Relaxed structures from a DFT study of interstitial H near the interface of Si3N4 on Si(001)

They can include metastable forms and reference structures, such as a clean host or a free molecule. Learned potentials proposed many of the starting structures, and made any amorphous part.

A periodic cell (H19N72Si163, net moment 1 μB), relaxed in r2SCAN:
254
Lattice="11.5491 0 0 0 11.5491 0 0.5542 0.4135 28.1478" pbc="T T T"
H 2.393 7.878 0.021
Si 6.574 8.972 0.031
N 6.566 10.666 0.101
H 0.726 2.095 0.194
N 4.178 0.284 0.516
N 0.899 4.625 0.541
N 3.874 4.162 0.564
H 0.691 5.615 0.595
Si 9.752 0.39 0.79
Si 9.735 8.435 0.94
Si 2.544 0.128 1.154
Si 9.496 4.351 1.242
Si 5.493 3.915 1.253
Si 2.86 7.939 1.436
Si 5.654 11.478 1.383
Si 2.34 4.189 1.486
Si 5.24 7.919 1.579
Si 9.855 2.257 2.322
Si 9.821 6.357 2.329
Si 2.169 2.086 2.539
Si 9.656 10.168 2.482
Si 5.936 1.996 2.561
Si 5.924 5.903 2.551
Si 2.199 9.862 2.619
Si 2.282 6.101 2.782
Si 5.746 9.77 2.939
Si 0.175 2.209 3.802
Si 7.946 2.162 3.785
Si 7.933 6.114 3.783
Si 0.161 6.163 3.807
Si 0.113 9.959 3.793
Si 4.04 2.048 3.983
Si 7.845 9.898 3.971
Si 4.152 5.975 4.122
Si 3.882 9.86 4.251
Si 7.932 4.127 5.124
Si 0.174 4.166 5.137
Si 0.148 0.297 5.218
Si 0.138 8.032 5.211
Si 7.86 0.298 5.277
Si 4.058 3.997 5.331
Si 7.861 7.947 5.275
Si 3.979 0.263 5.482
Si 4.021 7.887 5.462
Si 9.821 4.117 6.54
Si 9.794 0.247 6.629
Si 2.064 4.091 6.579
Si 6.032 4.079 6.587
Si 9.794 7.951 6.612
Si 2.001 0.263 6.704
Si 5.977 0.258 6.709
Si 2.022 7.921 6.652
Si 5.987 7.951 6.7
Si 9.81 2.212 7.944
Si 2.039 2.211 8.002
Si 5.99 2.206 8.014
Si 2.055 5.989 7.976
Si 5.97 5.988 7.982
Si 9.808 6.01 7.957
Si 2.06 9.836 8.008
Si 9.793 9.85 8
Si 5.975 9.856 8.044
Si 4.009 2.2 9.311
Si 4.008 6 9.303
Si 7.887 5.995 9.336
Si 4.009 9.821 9.342
Si 7.916 2.201 9.35
Si 11.689 2.201 9.368
Si 11.711 5.98 9.351
Si 7.885 9.822 9.395
Si 11.712 9.803 9.382
Si 4.014 0.233 10.618
Si 11.718 0.228 10.65
Si 7.9 0.248 10.652
Si 3.998 4.11 10.696
Si 7.883 4.114 10.739
Si 4.01 7.883 10.719
Si 11.718 4.107 10.758
Si 7.867 7.868 10.756
Si 11.726 7.86 10.761
Si 5.946 0.26 11.945
Si 2.104 0.24 11.977
Si 9.809 11.711 11.996
Si 2.112 4.11 12.112
Si 5.913 4.115 12.057
Si 9.802 4.105 12.108
Si 9.795 7.814 12.117
Si 2.115 7.857 12.138
Si 5.914 7.857 12.115
Si 9.814 2.093 13.285
Si 5.881 2.157 13.33
Si 2.073 9.882 13.339
Si 5.976 9.897 13.286
Si 2.146 2.132 13.369
Si 9.801 9.783 13.362
Si 5.88 5.936 13.571
Si 9.804 5.946 13.604
Si 2.141 5.954 13.616
Si 7.858 2.034 14.534
Si 11.73 2.036 14.608
Si 4.046 10.034 14.578
Si 7.867 9.748 14.676
Si 11.709 9.788 14.721
Si 4.026 2.207 14.803
Si 7.813 5.857 14.924
Si 11.763 5.934 14.997
Si 4.028 5.934 15.126
Si 7.857 11.724 15.919
Si 4.125 8.226 15.971
Si 11.643 11.729 16.027
Si 4.015 0.286 16.131
Si 7.88 3.752 16.079
Si 11.722 3.798 16.107
Si 7.774 7.875 16.144
Si 11.84 7.983 16.248
Si 4.004 3.806 16.585
H 9.607 9.785 17.15
Si 9.683 0.671 17.293
Si 9.804 3.146 17.286
Si 9.741 8.295 17.308
Si 2.362 8.667 17.392
Si 6.037 11.692 17.377
Si 1.994 11.775 17.401
Si 5.912 8.527 17.461
Si 6.19 3.208 17.633
Si 1.815 3.292 17.729
N 6.079 10.128 18.179
N 2.111 10.23 18.254
N 6.307 1.539 18.436
N 1.629 1.625 18.482
N 2.777 7.412 18.537
N 5.663 7.361 18.725
H 6.401 6.666 18.803
N 9.817 3.976 18.88
N 6.672 4.314 18.94
N 1.344 4.502 18.938
H 11.59 7.155 18.895
H 6.812 10.092 18.899
N 4.032 5.074 19.415
Si 4.191 6.807 19.389
N 11.131 9.859 19.442
Si 9.926 11.125 19.407
Si 1.363 7.306 19.532
Si 9.825 8.678 19.616
Si 8.24 4.039 19.678
Si 11.344 4.223 19.759
Si 1.245 10.119 19.784
Si 0.784 1.342 20.047
N 8.751 10.039 20.127
N 10.671 0.84 20.234
Si 6.434 1.655 20.194
Si 5.382 4.267 20.164
Si 2.486 4.867 20.248
H 10.049 1.623 20.41
N 1.643 8.705 20.545
N 7.836 2.587 20.615
N 5.111 2.667 20.662
N 0.516 2.898 20.662
N 1.761 6.304 20.805
H 4.024 10.219 20.834
N 1.59 11.504 20.791
N 9.297 7.714 20.982
H 6.116 8.611 21.034
N 8.405 5.011 21.098
N 4.176 7.138 21.165
N 10.967 5.046 21.263
N 5.998 0.517 21.464
Si 2.599 7.691 21.514
N 5.801 5.058 21.641
H 6.546 5.74 21.583
Si 8.344 9.16 21.59
Si 9.609 6.109 21.688
N 6.619 9.17 21.722
N 3.106 4.335 21.788
N 3.998 10.346 21.849
Si 8.307 3.55 22.003
Si 11.26 3.474 22.046
Si 4.894 1.755 22.114
Si 4.311 5.666 22.186
Si 2.661 11.42 22.197
N 3.179 1.522 22.332
Si 5.707 10.533 22.264
N 9.801 2.752 22.383
H 11.605 8.719 22.488
H 10.963 11.541 22.708
Si 2.507 3.055 22.797
N 11.316 7.919 23.041
N 2.432 7.998 23.107
N 0.827 3.056 23.224
N 8.95 9.467 23.223
N 9.313 6.353 23.432
N 5.489 2.017 23.749
N 8.006 3.76 23.721
N 2.082 10.747 23.745
N 10.856 11.458 23.719
N 8.242 0.905 23.816
Si 9.823 8.025 23.823
Si 9.131 2.374 23.904
N 4.259 5.889 23.89
Si 1.116 7.361 23.917
N 6.057 10.795 23.978
N 1.372 5.722 24.088
Si 9.212 11.022 24.133
H 4.453 7.878 24.244
N 3.117 3.46 24.32
Si 2.676 9.183 24.292
Si 6.611 0.856 24.398
Si 8.408 5.268 24.504
H 0.64 5.236 24.607
Si 2.865 5.128 24.674
N 4.316 8.79 24.671
Si 0.752 11.444 24.663
Si 11.985 2.732 24.846
N 7.066 6.255 24.889
Si 4.509 2.749 25.006
Si 5.521 5.58 25.013
N 10.289 2.495 25.09
N 1.297 1.378 25.345
N 1.414 8.372 25.309
Si 5.581 9.729 25.265
N 10.096 8.336 25.545
N 5.265 4.071 25.792
N 8.814 10.795 25.812
N 11.936 4.084 25.977
N 6.629 1.004 26.149
N 3.974 1.583 26.15
N 9.079 4.806 26.073
N 11.86 10.661 26.08
Si 11.663 8.979 26.227
Si 10.301 3.667 26.326
N 6.997 8.812 26.261
Si 8.826 9.191 26.331
N 2.881 5.182 26.392
Si 6.771 7.054 26.434
N 5.197 6.485 26.534
N 4.823 10.517 26.541
Si 2.358 1.431 26.688
Si 5.101 0.589 26.957
H 4.068 10.014 26.987
Si 8.05 11.915 26.997
Si 1.613 4.348 27.141
Si 4.462 5.033 27.071
N 2.003 2.771 27.674
H 7.081 3.117 27.678
H 10.269 3.187 27.695
Si 8.437 5.028 27.701
N 7.793 6.598 27.697
Si 12.037 10.991 27.772
N 9.122 1.262 27.853
N 2.118 11.693 27.87
N 7.063 4.07 28.023
H 8.434 7.308 28.033
N 8.855 9.014 28.047
N 11.615 9.195 27.989

A periodic cell (H19N72Si163, net moment 1 μB), relaxed in r2SCAN:
254
Lattice="11.5491 0 0 0 11.5491 0 0.5542 0.4135 28.1478" pbc="T T T"
N 6.845 3.529 0.018
N 11.384 5.111 0.033
Si 6.567 8.959 0.048
N 6.564 10.647 0.118
N 4.044 3.937 0.466
N 4.164 0.227 0.571
H 0.405 5.601 0.732
Si 9.71 0.445 0.796
Si 9.72 8.48 0.968
Si 9.796 4.501 1.077
Si 2.503 3.464 1.17
Si 5.644 3.8 1.231
Si 2.557 11.524 1.245
Si 2.83 7.747 1.332
Si 5.652 11.418 1.417
Si 5.219 7.839 1.546
Si 9.969 2.319 2.254
Si 2.155 5.698 2.381
Si 9.776 6.404 2.389
Si 5.899 5.814 2.51
Si 9.636 10.207 2.493
Si 5.994 1.917 2.587
Si 2.167 9.648 2.585
Si 2.274 1.806 2.717
Si 5.723 9.681 2.932
Si 8.027 2.161 3.747
Si 0.191 6.058 3.722
Si 0.214 2.148 3.81
Si 7.877 6.051 3.787
Si 0.105 9.889 3.776
Si 3.995 5.775 3.91
Si 7.828 9.85 3.958
Si 4.151 1.932 4.067
Si 3.848 9.735 4.225
Si 0.189 4.11 5.128
Si 7.938 4.081 5.135
Si 0.17 0.222 5.215
Si 7.898 0.265 5.244
Si 0.17 7.935 5.16
Si 4.052 3.924 5.319
Si 3.951 7.707 5.338
Si 7.859 7.893 5.256
Si 4.01 0.12 5.503
Si 9.836 4.06 6.535
Si 9.813 0.18 6.617
Si 2.069 4.029 6.582
Si 6.026 4.034 6.577
Si 2.022 7.843 6.631
Si 5.936 7.839 6.614
Si 9.813 7.862 6.569
Si 2.02 0.196 6.703
Si 6.014 0.185 6.697
Si 9.819 2.151 7.929
Si 9.817 5.952 7.949
Si 2.05 2.149 7.998
Si 5.982 2.147 7.992
Si 2.059 5.93 7.976
Si 5.972 5.933 7.972
Si 2.071 9.765 7.989
Si 5.974 9.757 7.986
Si 9.808 9.771 7.963
Si 4.016 2.151 9.309
Si 7.916 2.153 9.327
Si 4.014 5.954 9.3
Si 7.892 5.951 9.324
Si 4.022 9.77 9.32
Si 11.695 2.148 9.36
Si 11.715 5.934 9.35
Si 7.887 9.741 9.351
Si 11.718 9.746 9.363
Si 4.023 0.182 10.609
Si 7.895 0.185 10.613
Si 11.722 0.175 10.639
Si 4.006 4.067 10.695
Si 7.886 4.067 10.726
Si 4.019 7.844 10.714
Si 11.723 4.06 10.752
Si 7.874 7.822 10.752
Si 11.73 7.82 10.758
Si 5.956 0.222 11.932
Si 2.11 0.203 11.969
Si 9.802 11.674 11.976
Si 2.117 4.081 12.106
Si 5.922 4.085 12.053
Si 9.803 4.072 12.1
Si 2.121 7.832 12.131
Si 5.922 7.827 12.112
Si 9.8 7.786 12.116
Si 5.888 2.126 13.321
Si 9.811 2.06 13.275
Si 2.081 9.855 13.34
Si 5.983 9.869 13.285
Si 2.151 2.104 13.361
Si 9.802 9.76 13.362
Si 2.145 5.934 13.61
Si 5.886 5.912 13.569
Si 9.809 5.92 13.6
Si 7.86 2.02 14.537
Si 11.733 2.025 14.602
Si 4.054 10.023 14.582
Si 7.869 9.739 14.685
Si 11.714 9.782 14.723
Si 4.031 2.194 14.799
Si 7.817 5.847 14.927
Si 11.767 5.929 14.996
Si 4.03 5.93 15.124
Si 7.856 11.719 15.931
Si 4.129 8.223 15.983
Si 11.649 11.727 16.029
Si 4.019 0.283 16.134
Si 7.877 3.745 16.081
Si 11.727 3.795 16.102
Si 7.776 7.868 16.154
Si 11.846 7.982 16.255
Si 4.005 3.81 16.573
H 9.611 9.793 17.159
Si 9.689 0.683 17.29
Si 9.807 3.154 17.283
Si 9.745 8.302 17.313
Si 2.365 8.687 17.402
Si 6.035 11.702 17.392
Si 2 11.792 17.405
Si 5.917 8.536 17.473
Si 6.181 3.222 17.639
Si 1.821 3.314 17.732
N 6.079 10.137 18.195
N 2.119 10.253 18.273
N 1.637 1.646 18.491
N 6.291 1.554 18.459
N 2.782 7.445 18.564
H 6.39 6.664 18.8
N 5.674 7.385 18.757
N 9.82 4.001 18.878
N 6.665 4.341 18.945
N 1.353 4.533 18.946
H 11.591 7.186 18.918
H 6.823 10.102 18.903
N 4.034 5.111 19.445
Si 4.194 6.844 19.411
Si 9.935 11.161 19.403
N 11.138 9.895 19.456
Si 1.365 7.341 19.551
Si 9.831 8.716 19.616
Si 8.241 4.072 19.667
Si 11.347 4.254 19.756
Si 1.252 10.154 19.798
Si 0.791 1.373 20.051
N 8.755 10.08 20.127
N 10.677 0.874 20.237
Si 6.429 1.691 20.211
Si 5.388 4.308 20.184
Si 2.485 4.903 20.264
H 10.056 1.661 20.389
N 7.837 2.624 20.616
N 1.639 8.74 20.566
N 5.119 2.713 20.699
N 0.518 2.931 20.662
N 1.76 6.34 20.829
N 1.597 11.541 20.817
H 4.009 10.25 20.876
N 9.309 7.765 20.996
H 6.146 8.679 21.026
N 8.406 5.053 21.087
N 4.173 7.183 21.193
N 10.966 5.075 21.27
N 6.004 0.568 21.504
Si 2.595 7.733 21.535
H 6.533 5.802 21.598
Si 8.36 9.221 21.598
N 5.801 5.105 21.668
Si 9.608 6.153 21.679
N 6.633 9.221 21.74
N 3.106 4.383 21.817
N 3.999 10.402 21.887
Si 11.258 3.496 22.04
Si 8.308 3.594 21.991
Si 4.896 1.802 22.149
Si 4.305 5.712 22.204
Si 2.663 11.48 22.227
Si 5.713 10.578 22.286
N 3.18 1.583 22.364
N 9.796 2.786 22.384
H 11.602 8.748 22.453
Si 2.516 3.114 22.83
H 11.037 11.572 22.795
N 11.321 7.981 23.053
N 2.429 8.091 23.123
N 0.83 3.065 23.223
N 8.975 9.542 23.234
N 9.307 6.415 23.423
N 8.002 3.81 23.711
N 5.449 2.037 23.813
Si 9.829 8.088 23.826
N 2.113 10.851 23.814
N 10.903 11.531 23.806
N 8.232 0.946 23.854
Si 9.113 2.414 23.896
N 4.238 5.953 23.913
Si 1.118 7.446 23.932
N 6.063 10.827 23.999
N 1.377 5.803 24.09
H 4.454 7.936 24.228
Si 9.239 11.083 24.173
Si 2.685 9.26 24.322
Si 6.596 0.885 24.438
N 3.09 3.533 24.375
H 0.598 5.27 24.454
Si 8.403 5.327 24.474
Si 2.848 5.21 24.723
N 4.316 8.825 24.699
Si 11.987 2.756 24.837
Si 0.81 11.552 24.769
N 7.058 6.302 24.889
Si 5.511 5.64 25.014
N 10.284 2.505 25.072
Si 4.477 2.797 25.065
N 1.415 8.442 25.333
Si 5.57 9.778 25.283
N 1.299 1.503 25.536
N 10.109 8.394 25.558
N 5.255 4.138 25.788
N 11.927 4.103 25.915
N 8.821 10.839 25.851
N 9.122 4.878 26.021
N 11.896 10.733 26.146
N 6.586 1.015 26.183
N 3.933 1.742 26.32
Si 10.29 3.691 26.265
N 6.992 8.846 26.275
Si 11.671 9.059 26.253
Si 6.774 7.088 26.439
Si 8.826 9.228 26.352
N 2.836 5.332 26.473
N 4.756 10.588 26.515
N 5.202 6.52 26.566
Si 2.316 1.706 26.94
Si 5.049 0.639 27.003
H 4.058 10.04 27
Si 8.01 11.942 27.025
Si 1.476 4.524 27.106
Si 4.469 5.059 27.071
H 11.554 6.276 27.601
H 10.27 3.255 27.657
Si 8.556 5.082 27.669
N 7.798 6.59 27.682
Si 12.005 11.082 27.829
N 9.049 1.336 27.884
N 2.056 3.186 27.958
H 2.988 8.319 28.049
N 11.606 9.25 28.02
N 2.045 11.887 27.996
H 7.737 2.974 28.105
H 8.38 7.317 28.089
N 8.848 9.005 28.061

A periodic cell (H19N72Si163, charge -1), relaxed in r2SCAN:
254
Lattice="11.5491 0 0 0 11.5491 0 0.5542 0.4135 28.1478" pbc="T T T"
H 7.26 2.562 0.03
Si 6.572 8.963 0.048
N 6.922 3.529 0.051
N 6.57 10.652 0.109
N 11.488 4.869 0.166
N 4.184 0.251 0.545
H 1.557 2.388 0.514
N 4.119 4.045 0.512
H 0.344 5.751 0.456
Si 9.757 0.442 0.783
Si 9.955 4.525 0.997
Si 9.728 8.453 0.965
Si 2.558 0.047 1.179
Si 5.718 3.848 1.255
Si 2.884 7.928 1.379
Si 5.668 11.45 1.404
Si 5.257 7.878 1.587
Si 3.123 4.004 1.965
Si 9.945 2.362 2.229
Si 9.8 6.389 2.37
Si 9.665 10.208 2.475
Si 5.995 1.947 2.586
Si 2.213 1.96 2.596
Si 5.916 5.849 2.565
Si 2.211 6.037 2.589
Si 2.221 9.802 2.641
Si 5.755 9.736 2.945
Si 8.03 2.181 3.744
Si 0.2 2.201 3.78
Si 7.912 6.105 3.8
Si 0.171 6.157 3.775
Si 0.126 9.949 3.789
Si 4.092 2.022 3.995
Si 4.059 5.929 4.023
Si 7.862 9.901 3.965
Si 3.904 9.829 4.276
Si 7.943 4.117 5.127
Si 0.202 4.16 5.12
Si 0.187 0.292 5.213
Si 0.182 8.016 5.199
Si 7.922 0.313 5.255
Si 4.053 3.988 5.298
Si 7.893 7.948 5.27
Si 4.028 7.838 5.439
Si 4.04 0.229 5.5
Si 9.844 4.108 6.526
Si 9.836 0.23 6.628
Si 2.085 4.085 6.58
Si 6.025 4.081 6.571
Si 9.831 7.935 6.601
Si 6.037 0.249 6.706
Si 2.044 0.253 6.697
Si 2.05 7.921 6.656
Si 6.002 7.936 6.675
Si 9.833 2.203 7.933
Si 9.83 5.998 7.949
Si 2.057 2.202 7.994
Si 6.004 2.204 7.998
Si 2.069 5.985 7.971
Si 5.991 5.983 7.969
Si 2.081 9.833 8.005
Si 6.017 9.841 8.025
Si 9.823 9.834 7.996
Si 4.027 2.193 9.302
Si 7.932 2.197 9.335
Si 4.026 5.998 9.292
Si 7.904 5.99 9.327
Si 11.728 5.976 9.35
Si 4.04 9.819 9.323
Si 11.708 2.193 9.363
Si 0.187 9.798 9.385
Si 7.913 9.805 9.392
Si 4.033 0.226 10.609
Si 7.913 0.241 10.64
Si 11.728 0.224 10.653
Si 4.014 4.108 10.686
Si 7.899 4.109 10.732
Si 4.029 7.883 10.709
Si 11.732 4.102 10.754
Si 7.889 7.859 10.757
Si 11.74 7.856 10.762
Si 5.961 0.257 11.938
Si 2.12 0.236 11.971
Si 9.816 11.711 11.995
Si 2.128 4.108 12.105
Si 5.927 4.113 12.051
Si 9.815 4.102 12.105
Si 9.811 7.811 12.121
Si 2.133 7.857 12.13
Si 5.93 7.855 12.109
Si 9.819 2.092 13.287
Si 5.889 2.155 13.324
Si 2.085 9.879 13.336
Si 5.987 9.895 13.283
Si 2.157 2.13 13.363
Si 9.807 9.783 13.364
Si 5.891 5.935 13.567
Si 9.816 5.944 13.606
Si 2.153 5.954 13.61
Si 7.86 2.037 14.537
Si 11.74 2.038 14.605
Si 4.056 10.031 14.578
Si 7.871 9.749 14.681
Si 11.719 9.791 14.719
Si 4.034 2.207 14.8
Si 7.819 5.858 14.925
Si 11.774 5.936 14.995
Si 4.036 5.937 15.123
Si 7.856 11.728 15.923
Si 4.129 8.227 15.978
Si 11.649 11.733 16.025
Si 4.018 0.286 16.128
Si 7.869 3.754 16.082
Si 11.725 3.801 16.105
Si 7.774 7.875 16.15
Si 11.849 7.986 16.248
Si 4.001 3.812 16.579
H 9.615 9.791 17.142
Si 9.686 0.679 17.288
Si 9.799 3.155 17.278
Si 9.747 8.301 17.302
Si 2.366 8.674 17.399
Si 6.033 11.699 17.383
Si 1.999 11.782 17.402
Si 5.912 8.53 17.474
Si 6.173 3.219 17.641
Si 1.814 3.304 17.73
N 6.079 10.135 18.186
N 2.116 10.239 18.261
N 6.284 1.548 18.445
N 1.634 1.634 18.481
N 2.778 7.424 18.551
N 5.66 7.374 18.75
H 6.396 6.677 18.827
N 9.805 3.994 18.867
N 6.651 4.329 18.947
N 1.343 4.519 18.935
H 11.589 7.168 18.895
H 6.815 10.101 18.902
N 4.023 5.085 19.434
Si 4.185 6.817 19.413
N 11.132 9.871 19.438
Si 9.926 11.136 19.4
Si 1.359 7.317 19.538
Si 9.824 8.692 19.607
Si 8.227 4.052 19.666
Si 11.334 4.24 19.746
Si 1.245 10.131 19.789
Si 0.782 1.352 20.042
N 8.749 10.053 20.118
N 10.67 0.847 20.23
Si 6.418 1.668 20.204
Si 5.372 4.285 20.19
Si 2.476 4.876 20.262
H 10.049 1.63 20.408
N 7.827 2.599 20.602
N 0.497 2.912 20.636
N 1.635 8.716 20.552
N 5.105 2.684 20.688
N 1.747 6.314 20.813
H 4.016 10.241 20.837
N 1.59 11.518 20.796
N 9.294 7.73 20.969
H 6.121 8.645 21.006
N 8.389 5.026 21.082
N 4.161 7.144 21.189
N 10.951 5.053 21.256
N 5.99 0.533 21.481
Si 2.584 7.701 21.528
H 6.512 5.77 21.62
Si 8.342 9.176 21.586
N 5.778 5.075 21.675
Si 9.594 6.125 21.674
N 6.617 9.188 21.711
N 3.089 4.344 21.806
N 3.992 10.36 21.852
Si 11.246 3.472 22.026
Si 8.296 3.565 21.986
Si 4.887 1.768 22.14
Si 4.279 5.672 22.227
Si 2.656 11.434 22.21
Si 5.7 10.542 22.272
N 3.174 1.537 22.352
N 9.784 2.757 22.363
H 11.598 8.72 22.495
H 10.973 11.503 22.724
Si 2.503 3.071 22.826
N 11.305 7.922 23.047
N 2.416 8.012 23.117
N 0.817 3.019 23.187
N 8.944 9.48 23.219
N 9.277 6.38 23.405
N 7.989 3.768 23.698
N 10.857 11.448 23.736
N 8.216 0.899 23.811
N 5.457 2.015 23.786
Si 9.811 8.037 23.825
N 2.079 10.754 23.753
Si 9.1 2.369 23.879
N 4.211 5.894 23.933
Si 1.104 7.372 23.933
N 6.044 10.791 23.984
N 1.359 5.736 24.106
Si 9.204 11.028 24.145
H 4.435 7.87 24.271
Si 2.668 9.191 24.306
Si 6.59 0.851 24.418
N 3.083 3.478 24.364
Si 8.385 5.287 24.474
H 0.607 5.223 24.57
N 4.305 8.791 24.683
Si 0.756 11.442 24.687
Si 11.968 2.686 24.801
Si 2.819 5.141 24.769
N 7.034 6.252 24.887
Si 5.489 5.587 25.036
N 10.264 2.445 25.056
Si 4.475 2.753 25.052
N 1.405 8.384 25.32
Si 5.569 9.73 25.279
N 1.294 1.378 25.365
N 10.087 8.347 25.545
N 5.231 4.086 25.815
N 8.803 10.797 25.824
N 11.933 4.042 25.852
N 9.126 4.854 25.992
N 11.857 10.664 26.099
N 6.602 0.989 26.159
N 3.932 1.623 26.225
Si 10.302 3.673 26.225
Si 11.655 8.985 26.248
N 6.986 8.804 26.268
Si 8.814 9.188 26.344
Si 6.756 7.041 26.443
N 2.8 5.219 26.52
N 4.794 10.532 26.536
N 5.174 6.485 26.555
Si 2.292 1.508 26.758
Si 5.072 0.6 26.98
H 4.05 10.019 26.989
Si 8.03 11.921 27.008
Si 4.428 5.027 27.1
Si 1.413 4.416 27.165
H 10.257 3.24 27.617
N 1.801 2.853 27.694
Si 8.629 5.079 27.673
N 7.802 6.563 27.673
Si 12.021 11.014 27.79
N 9.092 1.29 27.861
N 2.106 11.724 27.898
N 11.607 9.209 28.007
H 8.36 7.306 28.083
H 3.004 8.411 28.102
N 8.849 8.996 28.057
